Relaxed structures: Immm RbO(001) on F-43m ZnTe(100)

3 cells of RbO(001) on 4 of ZnTe(100), with [010] along [001]; the film is strained by +2.3% and −2.0% in the plane and +0.0% along its normal. The learned potential PET-MAD placed the film on the substrate, for up to three pairs of terminations. DFT then relaxed up to 6 Å on each side of the interface, with the rest of the substrate held and the rest of the film rigid, and the same atoms of each slab alone.

The interface (36 O, 36 Rb, 24 Te and 24 Zn atoms), relaxed in r2SCAN+rVV10:
120
Lattice="4.303 4.303 0 -8.606 8.606 0 0 0 53.76" pbc="T T F"
Zn -0.003 0.005 7.225
Zn -4.306 4.308 7.225
Te 0.002 2.439 7.273
Te 0.004 6.177 7.269
Te -4.301 6.742 7.273
Te -4.299 10.48 7.269
Zn -2.15 2.154 8.864
Zn -6.453 6.457 8.864
Zn -2.148 6.455 8.862
Zn -6.451 10.758 8.862
Te -2.165 4.304 10.4
Te 2.165 4.303 10.399
Te -6.468 8.607 10.4
Te -2.138 8.606 10.399
Zn 0 0 11.924
Zn -4.303 4.303 11.924
Zn 0 4.303 11.924
Zn -4.303 8.606 11.924
Te 0 2.151 13.446
Te -4.303 6.455 13.446
Te 0 6.455 13.446
Te -4.303 10.758 13.446
Zn -2.151 2.151 14.967
Zn 2.151 2.151 14.967
Zn -6.455 6.455 14.967
Zn -2.152 6.455 14.967
Te -2.151 4.303 16.488
Te 2.151 4.303 16.488
Te -6.455 8.606 16.488
Te -2.151 8.606 16.488
Zn 0 0 18.01
Zn -4.303 4.303 18.01
Zn 0 4.303 18.01
Zn -4.303 8.606 18.01
Te -0.002 2.175 19.523
Te -0.005 6.432 19.529
Te -4.306 6.484 19.54
Te -4.294 10.729 19.532
Zn 2.149 6.453 21.047
Zn -6.455 10.748 21.039
Zn -6.455 6.459 21.078
Zn -2.15 6.471 21.062
Zn -4.308 8.591 22.446
Zn 0.004 4.289 22.455
Te -2.464 4.305 22.617
Te 2.472 4.292 22.605
Te -6.782 8.621 22.643
Te -1.835 8.614 22.663
Rb -0.848 1.108 26.015
Rb 0.381 8.099 26.026
Rb -2.434 10.989 25.996
O -4.346 11.974 27.65
O -1.88 2.98 27.673
O -4.769 5.805 27.658
O 1.406 6.205 27.664
O -7.577 8.694 27.669
O -1.52 9.066 27.697
Rb -5.957 10.321 29.148
Rb -0.229 4.582 29.153
Rb -3.122 7.43 29.157
Rb -0.952 1.003 29.39
Rb -3.832 3.866 29.398
Rb -6.704 6.742 29.397
O 0.682 2.619 31.023
O 1.736 3.673 31.028
O -2.195 5.478 31.034
O -1.142 6.535 31.027
O -5.066 8.353 31.034
O -4.008 9.405 31.03
Rb -0.946 0.992 32.776
Rb -3.814 3.86 32.776
Rb -0.23 4.576 32.759
Rb -6.683 6.729 32.776
Rb -3.098 7.444 32.759
Rb -5.967 10.313 32.759
O -1.831 2.95 34.525
O -4.7 5.819 34.525
O 1.376 6.206 34.522
O -7.568 8.687 34.525
O -1.492 9.074 34.522
O -4.361 11.943 34.522
Rb -0.947 0.99 36.272
Rb -3.816 3.858 36.272
Rb -0.229 4.577 36.289
Rb -6.684 6.727 36.272
Rb -3.097 7.446 36.289
Rb -5.966 10.315 36.289
O 0.659 2.62 38.035
O 1.755 3.667 38.038
O -2.209 5.489 38.035
O -1.114 6.536 38.038
O -5.078 8.357 38.035
O -3.982 9.404 38.038
Rb -0.946 0.992 39.803
Rb -3.814 3.86 39.803
Rb -0.23 4.576 39.785
Rb -6.683 6.729 39.803
Rb -3.098 7.444 39.785
Rb -5.967 10.313 39.785
O -1.851 2.954 41.541
O -4.719 5.823 41.541
O 1.386 6.194 41.535
O -7.588 8.692 41.541
O -1.483 9.062 41.535
O -4.352 11.931 41.535
Rb -0.231 4.575 43.187
Rb -3.099 7.443 43.187
Rb -5.968 10.312 43.187
Rb -0.951 0.987 43.372
Rb -3.82 3.856 43.372
Rb -6.689 6.725 43.372
O 0.669 2.603 44.925
O 1.737 3.671 44.937
O -2.199 5.472 44.925
O -1.132 6.54 44.937
O -5.068 8.341 44.925
O -4 9.408 44.937
Rb -0.233 4.566 46.538
Rb -3.102 7.434 46.538
Rb -5.971 10.303 46.538

The strained slab of Immm RbO(001) alone (36 O and 36 Rb atoms), relaxed in r2SCAN+rVV10:
72
Lattice="4.303 4.303 0 -8.606 8.606 0 0 0 33.6" pbc="T T F"
Rb -0.951 0.993 6.573
Rb -3.819 3.862 6.573
Rb -6.688 6.73 6.573
O -1.85 2.962 8.13
O -4.718 5.83 8.13
O 1.389 6.2 8.134
O -7.587 8.699 8.13
O -1.48 9.069 8.134
O -4.348 11.938 8.134
Rb -0.226 4.577 9.697
Rb -3.095 7.446 9.697
Rb -5.964 10.315 9.697
Rb -0.946 0.996 9.909
Rb -3.814 3.865 9.909
Rb -6.683 6.733 9.909
O 0.679 2.614 11.539
O 1.74 3.674 11.538
O -2.189 5.482 11.539
O -1.129 6.543 11.538
O -5.058 8.351 11.539
O -3.997 9.411 11.538
Rb -0.941 0.993 13.296
Rb -3.809 3.862 13.296
Rb -0.225 4.577 13.278
Rb -6.678 6.731 13.296
Rb -3.093 7.446 13.278
Rb -5.962 10.315 13.278
O -1.826 2.952 15.045
O -4.694 5.82 15.045
O 1.381 6.207 15.041
O -7.563 8.689 15.045
O -1.487 9.076 15.041
O -4.356 11.945 15.041
Rb -0.942 0.992 16.791
Rb -3.811 3.86 16.791
Rb -0.224 4.579 16.809
Rb -6.679 6.729 16.791
Rb -3.092 7.448 16.809
Rb -5.961 10.316 16.809
O 0.664 2.622 18.555
O 1.76 3.669 18.558
O -2.204 5.49 18.555
O -1.109 6.538 18.558
O -5.073 8.359 18.555
O -3.977 9.406 18.558
Rb -0.941 0.993 20.322
Rb -3.809 3.862 20.322
Rb -0.225 4.577 20.305
Rb -6.678 6.731 20.322
Rb -3.093 7.446 20.305
Rb -5.962 10.315 20.305
O -1.846 2.956 22.06
O -4.714 5.825 22.06
O 1.391 6.195 22.054
O -7.583 8.694 22.06
O -1.478 9.064 22.054
O -4.347 11.933 22.054
Rb -0.226 4.577 23.707
Rb -3.094 7.445 23.707
Rb -5.963 10.314 23.707
Rb -0.946 0.989 23.892
Rb -3.815 3.858 23.892
Rb -6.684 6.726 23.892
O 0.674 2.605 25.445
O -2.194 5.474 25.445
O -5.063 8.343 25.445
O 1.742 3.673 25.456
O -1.127 6.542 25.456
O -3.995 9.41 25.456
Rb -0.228 4.567 27.058
Rb -3.097 7.436 27.058
Rb -5.966 10.305 27.058

The interface (36 O, 36 Rb, 24 Te and 24 Zn atoms), relaxed in r2SCAN+rVV10:
120
Lattice="4.303 4.303 0 -8.606 8.606 0 0 0 56" pbc="T T F"
Te 0.005 6.438 7.484
Te -4.298 10.741 7.484
Zn -1.569 6.461 9.411
Zn 1.576 6.464 9.416
Zn -5.872 10.764 9.411
Zn -2.727 10.767 9.416
Te -2.152 4.312 10.807
Te 2.153 4.307 10.805
Te -6.455 8.615 10.807
Te -2.15 8.61 10.805
Zn 0 0.021 12.346
Zn -4.303 4.324 12.346
Zn 0.001 4.281 12.343
Zn -4.302 8.584 12.343
Te 0 2.151 13.857
Te -4.303 6.455 13.857
Te 0 6.455 13.857
Te -4.303 10.758 13.857
Zn -2.151 2.151 15.378
Zn 2.151 2.151 15.378
Zn -6.455 6.455 15.378
Zn -2.152 6.455 15.378
Te -2.151 4.303 16.9
Te 2.151 4.303 16.9
Te -6.455 8.606 16.9
Te -2.151 8.606 16.9
Zn 0 0 18.421
Zn -4.303 4.303 18.421
Zn 0 4.303 18.421
Zn -4.303 8.606 18.421
Te 0 2.151 19.942
Te -4.303 6.455 19.942
Te 0 6.455 19.942
Te -4.303 10.758 19.942
Zn 2.17 2.188 21.453
Zn -2.127 6.431 21.483
Zn 2.127 6.474 21.488
Zn -2.171 10.727 21.453
Te -6.462 8.61 22.923
Te 2.134 4.315 23.028
Te -2.139 8.593 23.02
Te -2.154 4.305 23.086
Zn -4.338 7.919 24.244
Zn 0.024 0.715 24.253
Zn 0.008 3.415 24.302
Zn -4.316 5.173 24.305
Te 0.271 2.007 26.42
Te -4.624 6.611 26.389
Rb -4.405 10.834 27.861
Rb 1.375 5.164 27.952
Rb -1.57 7.897 27.971
O 2.264 3.15 29.632
O 3.304 4.174 29.639
O -3.516 8.886 29.643
O -2.476 9.911 29.64
O -0.609 6.001 29.695
O 0.41 7.052 29.696
Rb 0.622 1.516 31.075
Rb -2.254 4.377 31.109
Rb -5.134 7.238 31.078
Rb -4.412 10.834 31.349
Rb 1.35 5.084 31.367
Rb -1.557 7.973 31.367
O -1.339 2.414 32.988
O -0.288 3.466 32.995
O -4.224 5.285 32.992
O -3.173 6.338 32.99
O -7.088 8.154 32.98
O -6.034 9.204 32.982
Rb 0.61 1.506 34.715
Rb -2.258 4.374 34.715
Rb 1.329 5.093 34.732
Rb -5.127 7.243 34.715
Rb -1.54 7.962 34.732
Rb -4.409 10.83 34.732
O 2.216 3.136 36.478
O 3.312 4.183 36.481
O -0.652 6.004 36.478
O 0.443 7.051 36.481
O -3.521 8.873 36.478
O -2.425 9.92 36.481
Rb 0.612 1.507 38.246
Rb -2.257 4.376 38.246
Rb 1.327 5.091 38.228
Rb -5.126 7.244 38.246
Rb -1.541 7.96 38.228
Rb -4.41 10.829 38.228
O -1.369 2.418 39.992
O -0.274 3.466 39.995
O -4.238 5.287 39.992
O -3.142 6.334 39.995
O -7.107 8.156 39.992
O -6.011 9.203 39.995
Rb 0.61 1.506 41.741
Rb -2.258 4.374 41.741
Rb -5.127 7.243 41.741
Rb 1.329 5.093 41.759
Rb -1.54 7.962 41.759
Rb -4.409 10.83 41.759
O 2.226 3.123 43.491
O 3.292 4.187 43.497
O -0.643 5.992 43.491
O 0.424 7.056 43.497
O -3.512 8.861 43.491
O -2.445 9.925 43.497
Rb 0.609 1.505 45.144
Rb -2.259 4.373 45.144
Rb -5.128 7.242 45.144
Rb 1.323 5.089 45.328
Rb -1.546 7.957 45.328
Rb -4.414 10.826 45.328
O -1.359 2.402 46.882
O -0.292 3.47 46.893
O -4.228 5.271 46.882
O -3.161 6.338 46.893
O -7.097 8.139 46.882
O -6.029 9.207 46.893
Rb 0.607 1.495 48.495
Rb -2.262 4.364 48.495
Rb -5.131 7.233 48.495
